Relaxed structures from a DFT study of Al(CH3)F adsorbed on Mo(110)

They can include metastable forms and reference structures, such as a clean host or a free molecule. Learned potentials proposed many of the starting structures, and made any amorphous part.

A slab (AlCFH3Mo64), relaxed in rev-vdW-DF2 with the first 32 atoms held:
70
Lattice="10.9074 0 0 -3.6358 10.2836 0 0 0 25" pbc="T T F"
Mo 0 0 6
Mo 2.727 0 6
Mo 5.454 0 6
Mo 8.181 0 6
Mo -0.909 2.571 6
Mo 1.818 2.571 6
Mo 4.545 2.571 6
Mo 7.272 2.571 6
Mo -1.818 5.142 6
Mo 0.909 5.142 6
Mo 3.636 5.142 6
Mo 6.363 5.142 6
Mo -2.727 7.713 6
Mo 0 7.713 6
Mo 2.727 7.713 6
Mo 5.454 7.713 6
Mo 0.909 1.285 8.226
Mo 3.636 1.285 8.226
Mo 6.363 1.285 8.226
Mo 9.089 1.285 8.226
Mo 0 3.856 8.226
Mo 2.727 3.856 8.226
Mo 5.454 3.856 8.226
Mo 8.181 3.856 8.226
Mo -0.909 6.427 8.226
Mo 1.818 6.427 8.226
Mo 4.545 6.427 8.226
Mo 7.272 6.427 8.226
Mo -1.818 8.998 8.226
Mo 0.909 8.998 8.226
Mo 3.636 8.998 8.226
Mo 6.363 8.998 8.226
Mo 7.265 2.557 10.437
Mo 0.008 7.727 10.435
Mo 0.001 0 10.465
Mo 2.724 0.005 10.467
Mo 5.455 0.002 10.459
Mo -0.903 2.563 10.461
Mo 1.799 2.571 10.464
Mo 4.534 2.576 10.475
Mo 0.916 5.135 10.463
Mo 3.636 5.142 10.467
Mo 6.345 5.147 10.471
Mo 9.087 5.14 10.45
Mo 2.737 7.713 10.468
Mo 5.463 7.72 10.462
Mo 8.176 7.719 10.461
Mo 4.55 10.28 10.465
Mo 0.916 1.303 12.611
Mo 3.656 1.268 12.598
Mo 6.359 1.287 12.594
Mo 9.111 1.279 12.603
Mo 5.473 3.837 12.628
Mo 8.157 3.826 12.581
Mo 2.721 3.898 12.646
Mo 4.513 6.417 12.644
Mo 7.303 6.42 12.645
Mo -0.898 6.457 12.59
Mo 1.771 6.455 12.599
Mo -1.844 9.012 12.609
Mo 0.9 8.995 12.596
Mo 3.63 8.98 12.608
Mo 6.353 8.989 12.609
Mo 0.006 3.878 12.66
C 4.266 4.711 14.35
Al -1.81 5.121 14.665
H 3.289 4.314 14.755
H 4.318 5.765 14.752
H 5.052 4.159 14.922
F 9.05 5.13 16.331

A slab (AlCFH3Mo64), relaxed in rev-vdW-DF2 with the first 32 atoms held:
70
Lattice="10.9074 0 0 -3.6358 10.2836 0 0 0 25" pbc="T T F"
Mo 0 0 6
Mo 2.727 0 6
Mo 5.454 0 6
Mo 8.181 0 6
Mo -0.909 2.571 6
Mo 1.818 2.571 6
Mo 4.545 2.571 6
Mo 7.272 2.571 6
Mo -1.818 5.142 6
Mo 0.909 5.142 6
Mo 3.636 5.142 6
Mo 6.363 5.142 6
Mo -2.727 7.713 6
Mo 0 7.713 6
Mo 2.727 7.713 6
Mo 5.454 7.713 6
Mo 0.909 1.285 8.226
Mo 3.636 1.285 8.226
Mo 6.363 1.285 8.226
Mo 9.089 1.285 8.226
Mo 0 3.856 8.226
Mo 2.727 3.856 8.226
Mo 5.454 3.856 8.226
Mo 8.181 3.856 8.226
Mo -0.909 6.427 8.226
Mo 1.818 6.427 8.226
Mo 4.545 6.427 8.226
Mo 7.272 6.427 8.226
Mo -1.818 8.998 8.226
Mo 0.909 8.998 8.226
Mo 3.636 8.998 8.226
Mo 6.363 8.998 8.226
Mo 1.807 10.268 10.437
Mo 2.723 0.001 10.46
Mo 8.181 -0.001 10.467
Mo 10.904 0.004 10.464
Mo 1.815 2.57 10.457
Mo 4.538 2.569 10.461
Mo 7.271 2.574 10.457
Mo 9.991 2.577 10.47
Mo -1.819 5.144 10.462
Mo 0.916 5.14 10.464
Mo 3.642 5.138 10.465
Mo 6.372 5.138 10.465
Mo -2.73 7.72 10.46
Mo -0.006 7.705 10.464
Mo 2.73 7.71 10.463
Mo 5.453 7.711 10.459
Mo 6.355 1.25 12.59
Mo 0.905 1.275 12.605
Mo 3.625 1.303 12.603
Mo 9.067 1.263 12.612
Mo 5.455 3.84 12.623
Mo 0.041 3.852 12.582
Mo 2.733 3.858 12.604
Mo -0.896 6.449 12.579
Mo 1.821 6.433 12.601
Mo 4.545 6.422 12.604
Mo 7.265 6.449 12.594
Mo -1.819 9.006 12.601
Mo 0.918 9.008 12.59
Mo 3.649 8.99 12.614
Mo 6.363 8.993 12.602
Mo 8.185 3.893 12.713
H -1.528 4.516 14.709
Al 7.054 2.623 14.759
C 8.631 3.866 15.209
H 9.218 3.12 15.771
H 8.111 4.529 15.921
F 6.5 2.179 16.273

A slab (AlCFH3Mo64), relaxed in rev-vdW-DF2 with the first 32 atoms held:
70
Lattice="10.9074 0 0 -3.6358 10.2836 0 0 0 25" pbc="T T F"
Mo 0 0 6
Mo 2.727 0 6
Mo 5.454 0 6
Mo 8.181 0 6
Mo -0.909 2.571 6
Mo 1.818 2.571 6
Mo 4.545 2.571 6
Mo 7.272 2.571 6
Mo -1.818 5.142 6
Mo 0.909 5.142 6
Mo 3.636 5.142 6
Mo 6.363 5.142 6
Mo -2.727 7.713 6
Mo 0 7.713 6
Mo 2.727 7.713 6
Mo 5.454 7.713 6
Mo 0.909 1.285 8.226
Mo 3.636 1.285 8.226
Mo 6.363 1.285 8.226
Mo 9.089 1.285 8.226
Mo 0 3.856 8.226
Mo 2.727 3.856 8.226
Mo 5.454 3.856 8.226
Mo 8.181 3.856 8.226
Mo -0.909 6.427 8.226
Mo 1.818 6.427 8.226
Mo 4.545 6.427 8.226
Mo 7.272 6.427 8.226
Mo -1.818 8.998 8.226
Mo 0.909 8.998 8.226
Mo 3.636 8.998 8.226
Mo 6.363 8.998 8.226
Mo -2.716 7.729 10.437
Mo 2.733 0.007 10.464
Mo 8.181 0.002 10.46
Mo 10.905 0.003 10.463
Mo 1.811 2.573 10.464
Mo 4.546 2.568 10.462
Mo 7.262 2.575 10.465
Mo 9.992 2.575 10.465
Mo -1.811 5.144 10.46
Mo 0.912 5.143 10.457
Mo 3.644 5.136 10.47
Mo 6.363 5.138 10.457
Mo 0.004 7.712 10.46
Mo 2.73 7.708 10.464
Mo 5.453 7.713 10.467
Mo 1.821 10.277 10.461
Mo 0.906 1.28 12.601
Mo 3.623 1.264 12.58
Mo 6.369 1.264 12.594
Mo 9.089 1.291 12.603
Mo -0.006 3.854 12.604
Mo 2.685 3.861 12.581
Mo 8.179 3.873 12.623
Mo -0.897 6.41 12.603
Mo 1.821 6.438 12.605
Mo 4.568 6.449 12.612
Mo 7.279 6.463 12.59
Mo -1.827 8.989 12.59
Mo 0.91 8.991 12.601
Mo 3.636 9.003 12.602
Mo 6.35 9.006 12.614
Mo 5.45 3.821 12.713
H 4.248 3.217 14.699
Al 6.583 5.088 14.761
C 5.006 3.847 15.21
H 4.426 4.592 15.781
H 5.515 3.167 15.913
F 7.146 5.533 16.271

A slab (AlCFH3Mo64), relaxed in rev-vdW-DF2 with the first 32 atoms held:
70
Lattice="10.9074 0 0 -3.6358 10.2836 0 0 0 25" pbc="T T F"
Mo 0 0 6
Mo 2.727 0 6
Mo 5.454 0 6
Mo 8.181 0 6
Mo -0.909 2.571 6
Mo 1.818 2.571 6
Mo 4.545 2.571 6
Mo 7.272 2.571 6
Mo -1.818 5.142 6
Mo 0.909 5.142 6
Mo 3.636 5.142 6
Mo 6.363 5.142 6
Mo -2.727 7.713 6
Mo 0 7.713 6
Mo 2.727 7.713 6
Mo 5.454 7.713 6
Mo 0.909 1.285 8.226
Mo 3.636 1.285 8.226
Mo 6.363 1.285 8.226
Mo 9.089 1.285 8.226
Mo 0 3.856 8.226
Mo 2.727 3.856 8.226
Mo 5.454 3.856 8.226
Mo 8.181 3.856 8.226
Mo -0.909 6.427 8.226
Mo 1.818 6.427 8.226
Mo 4.545 6.427 8.226
Mo 7.272 6.427 8.226
Mo -1.818 8.998 8.226
Mo 0.909 8.998 8.226
Mo 3.636 8.998 8.226
Mo 6.363 8.998 8.226
Mo 1.807 2.556 10.436
Mo 8.18 0.004 10.464
Mo 4.545 2.567 10.464
Mo 7.268 2.575 10.465
Mo 9.995 2.572 10.462
Mo 0.905 5.141 10.464
Mo 3.64 5.147 10.457
Mo 6.355 5.149 10.465
Mo 9.087 5.14 10.459
Mo -2.723 7.713 10.463
Mo 0.005 7.711 10.465
Mo 2.736 7.708 10.466
Mo 5.456 7.715 10.462
Mo -0.907 10.281 10.462
Mo 1.817 10.281 10.458
Mo 7.267 10.278 10.463
Mo 0.921 1.303 12.592
Mo 3.651 1.28 12.608
Mo 6.366 1.279 12.601
Mo 9.095 1.289 12.6
Mo 2.721 3.85 12.607
Mo 5.428 3.835 12.61
Mo -0.01 3.868 12.608
Mo 8.169 3.853 12.605
Mo -0.916 6.428 12.601
Mo 1.806 6.396 12.609
Mo 7.295 6.427 12.588
Mo -1.816 9.004 12.6
Mo 0.909 8.986 12.605
Mo 3.627 9.021 12.588
Mo 6.377 9.019 12.591
Mo 4.565 6.455 12.676
Al 3.522 4.956 14.877
F 4.533 6.423 14.916
H 2.516 3.487 16.728
C 3.14 4.391 16.711
H 4.079 4.179 17.247
H 2.613 5.191 17.255

A slab (AlCFH3Mo64), relaxed in rev-vdW-DF2 with the first 32 atoms held:
70
Lattice="10.9074 0 0 -3.6358 10.2836 0 0 0 25" pbc="T T F"
Mo 0 0 6
Mo 2.727 0 6
Mo 5.454 0 6
Mo 8.181 0 6
Mo -0.909 2.571 6
Mo 1.818 2.571 6
Mo 4.545 2.571 6
Mo 7.272 2.571 6
Mo -1.818 5.142 6
Mo 0.909 5.142 6
Mo 3.636 5.142 6
Mo 6.363 5.142 6
Mo -2.727 7.713 6
Mo 0 7.713 6
Mo 2.727 7.713 6
Mo 5.454 7.713 6
Mo 0.909 1.285 8.226
Mo 3.636 1.285 8.226
Mo 6.363 1.285 8.226
Mo 9.089 1.285 8.226
Mo 0 3.856 8.226
Mo 2.727 3.856 8.226
Mo 5.454 3.856 8.226
Mo 8.181 3.856 8.226
Mo -0.909 6.427 8.226
Mo 1.818 6.427 8.226
Mo 4.545 6.427 8.226
Mo 7.272 6.427 8.226
Mo -1.818 8.998 8.226
Mo 0.909 8.998 8.226
Mo 3.636 8.998 8.226
Mo 6.363 8.998 8.226
Mo 5.465 0.015 10.436
Mo 2.726 0.003 10.465
Mo 8.184 -0.001 10.461
Mo -0.908 2.567 10.463
Mo 1.818 2.574 10.459
Mo 4.543 2.574 10.462
Mo 7.276 2.577 10.463
Mo 0.899 5.146 10.465
Mo 3.631 5.144 10.465
Mo 6.359 5.141 10.464
Mo 9.088 5.139 10.462
Mo -2.72 7.705 10.466
Mo -0.004 7.707 10.457
Mo 2.731 7.714 10.464
Mo 5.457 7.714 10.458
Mo -3.632 10.28 10.465
Mo 0.906 1.292 12.601
Mo 3.621 1.291 12.608
Mo 6.351 1.269 12.592
Mo 9.085 1.282 12.6
Mo 0.008 3.835 12.588
Mo 8.166 3.836 12.591
Mo 2.727 3.868 12.605
Mo 5.452 3.85 12.601
Mo 4.552 6.426 12.601
Mo 7.247 6.428 12.588
Mo 1.829 6.458 12.61
Mo -1.792 9.02 12.609
Mo 0.913 9.006 12.607
Mo 3.646 8.985 12.607
Mo 6.374 9.002 12.605
Mo -0.928 6.399 12.676
F -0.914 6.445 14.916
Al 0.144 7.878 14.878
C 0.556 8.421 16.712
H 1.203 9.309 16.73
H 1.07 7.604 17.243
H -0.371 8.651 17.26
